Relaxed surfaces of PtGe (Pnma)

Miller indices refer to the conventional cell with roughly a = 5.7 Å, b = 3.7 Å, c = 6.1 Å. A slab's termination, or an adsorbate's site, needn't be the most stable one. Unless it was free, the lattice is the bulk crystal's, which may come from another functional.

A (011) slab (16 Ge and 16 Pt atoms), relaxed in r2SCAN:
32
Lattice="5.7765 0 0 0 7.1625 0 0 0 25.8845" pbc="T T F"
Ge 3.958 0.786 7.135
Ge 4.707 4.367 7.135
Pt 5.739 2.244 8.2
Pt 2.926 5.825 8.2
Pt 2.948 2.932 8.37
Pt 5.717 6.513 8.37
Ge 1.829 0.802 9.064
Ge 1.059 4.383 9.064
Ge 4.633 2.581 10.347
Ge 4.032 6.162 10.347
Pt 5.762 0.508 11.281
Pt 2.903 4.09 11.281
Pt 2.849 1.095 11.437
Pt 0.039 4.676 11.437
Ge 1.096 2.586 12.37
Ge 1.792 6.168 12.37
Ge 4.68 0.728 13.514
Ge 3.984 4.31 13.514
Pt 2.927 2.22 14.447
Pt 5.738 5.801 14.447
Pt 0.015 2.806 14.604
Pt 2.873 6.388 14.604
Ge 1.143 0.733 15.538
Ge 1.745 4.315 15.538
Ge 3.948 2.513 16.821
Ge 4.717 6.094 16.821
Pt 2.828 0.383 17.515
Pt 0.06 3.964 17.515
Pt 0.038 1.071 17.684
Pt 2.851 4.652 17.684
Ge 1.818 2.529 18.75
Ge 1.07 6.11 18.75

A (001) slab (24 Ge and 24 Pt atoms), relaxed in r2SCAN:
48
Lattice="5.7765 0 0 0 7.4243 0 0 0 31.5291" pbc="T T F"
Ge 1.196 2.785 6.873
Ge 1.771 6.497 6.996
Pt 2.932 1.254 7.973
Pt 2.934 4.316 7.977
Pt 0.154 0.576 8.265
Pt 0.154 4.989 8.263
Ge 4.76 2.783 8.56
Ge 3.982 6.496 8.899
Ge 1.777 0.975 10.145
Ge 1.774 4.581 10.147
Pt 0.022 6.491 10.818
Pt 5.734 2.775 10.863
Pt 2.891 6.492 11.414
Pt 2.839 2.777 11.543
Ge 4.644 0.912 12.103
Ge 4.646 4.643 12.094
Ge 1.08 2.775 13.241
Ge 1.093 6.492 13.175
Pt 2.9 0.905 13.884
Pt 2.899 4.649 13.866
Pt 0.011 0.911 14.55
Pt 0.008 4.645 14.538
Ge 3.97 2.784 15.193
Ge 3.973 6.483 15.212
Ge 1.797 0.914 16.284
Ge 1.794 4.64 16.265
Pt 5.756 2.788 16.927
Pt 5.759 6.478 16.939
Pt 2.867 2.793 17.593
Pt 2.868 6.473 17.611
Ge 4.687 0.923 18.236
Ge 4.674 4.63 18.302
Ge 1.123 2.786 19.374
Ge 1.121 6.479 19.383
Pt 2.928 0.922 19.934
Pt 2.877 4.63 20.063
Pt 0.033 0.923 20.614
Pt 5.745 4.631 20.659
Ge 3.99 2.724 21.333
Ge 3.993 6.541 21.33
Ge 1.786 4.626 22.578
Ge 1.007 0.915 22.917
Pt 5.614 3.122 23.212
Pt 5.613 6.133 23.214
Pt 2.835 2.445 23.504
Pt 2.834 6.806 23.501
Ge 3.996 4.626 24.482
Ge 4.571 0.913 24.604

A (210) slab (20 Ge and 20 Pt atoms), relaxed in r2SCAN:
40
Lattice="6.1254 0 0 0 9.4068 0 0 0 25.0532" pbc="T T F"
Ge 3.919 3.421 7.221
Ge 5.269 8.125 7.221
Pt 4.234 0.959 7.678
Pt 4.954 5.663 7.678
Pt 2.034 2.487 8.606
Ge 0.818 4.619 8.571
Pt 1.029 7.19 8.606
Ge 2.245 9.322 8.571
Ge 5.761 1.921 9.254
Ge 3.427 6.625 9.254
Pt 4.325 3.905 9.827
Pt 4.863 8.608 9.827
Pt 1.155 0.722 10.841
Pt 1.907 5.425 10.841
Ge 2.516 2.847 11.106
Ge 0.547 7.55 11.106
Ge 3.523 0.096 11.641
Ge 5.666 4.799 11.641
Pt 4.921 2.166 11.977
Pt 4.267 6.87 11.977
Pt 1.204 3.693 13.076
Pt 1.858 8.397 13.076
Ge 0.46 1.06 13.412
Ge 2.603 5.763 13.412
Ge 3.609 3.013 13.948
Ge 5.579 7.716 13.948
Pt 4.218 0.434 14.212
Pt 4.97 5.138 14.212
Pt 1.801 1.955 15.226
Pt 1.262 6.658 15.226
Ge 0.364 3.938 15.799
Ge 2.699 8.642 15.799
Pt 4.092 3.373 16.447
Pt 5.096 8.076 16.447
Ge 5.307 1.241 16.482
Ge 3.881 5.944 16.482
Pt 1.171 0.197 17.375
Pt 1.892 4.9 17.375
Ge 2.206 2.438 17.833
Ge 0.856 7.142 17.833

A (101) slab (12 Ge and 12 Pt atoms), relaxed in r2SCAN:
24
Lattice="3.7121 0 0 0 8.4196 0 0 0 25.9889" pbc="T T F"
Ge 0.928 7.661 7.225
Ge 0.928 2.722 7.699
Pt 2.784 0.957 8
Pt 0.928 5.196 8.121
Pt 2.784 3.373 9.634
Ge 2.784 5.884 9.615
Pt 0.928 7.639 9.747
Ge 2.784 0.924 10.458
Ge 0.928 3.147 11.313
Ge 0.928 6.563 12.06
Pt 0.928 0.656 12.206
Pt 2.784 4.85 12.185
Pt 0.928 3.076 13.803
Pt 2.784 7.27 13.783
Ge 2.784 1.363 13.929
Ge 2.784 4.779 14.676
Ge 0.928 7.002 15.53
Pt 2.784 0.287 16.242
Ge 0.928 2.042 16.374
Pt 0.928 4.553 16.355
Pt 2.784 2.73 17.868
Pt 0.928 6.969 17.989
Ge 2.784 5.205 18.29
Ge 2.784 0.266 18.764
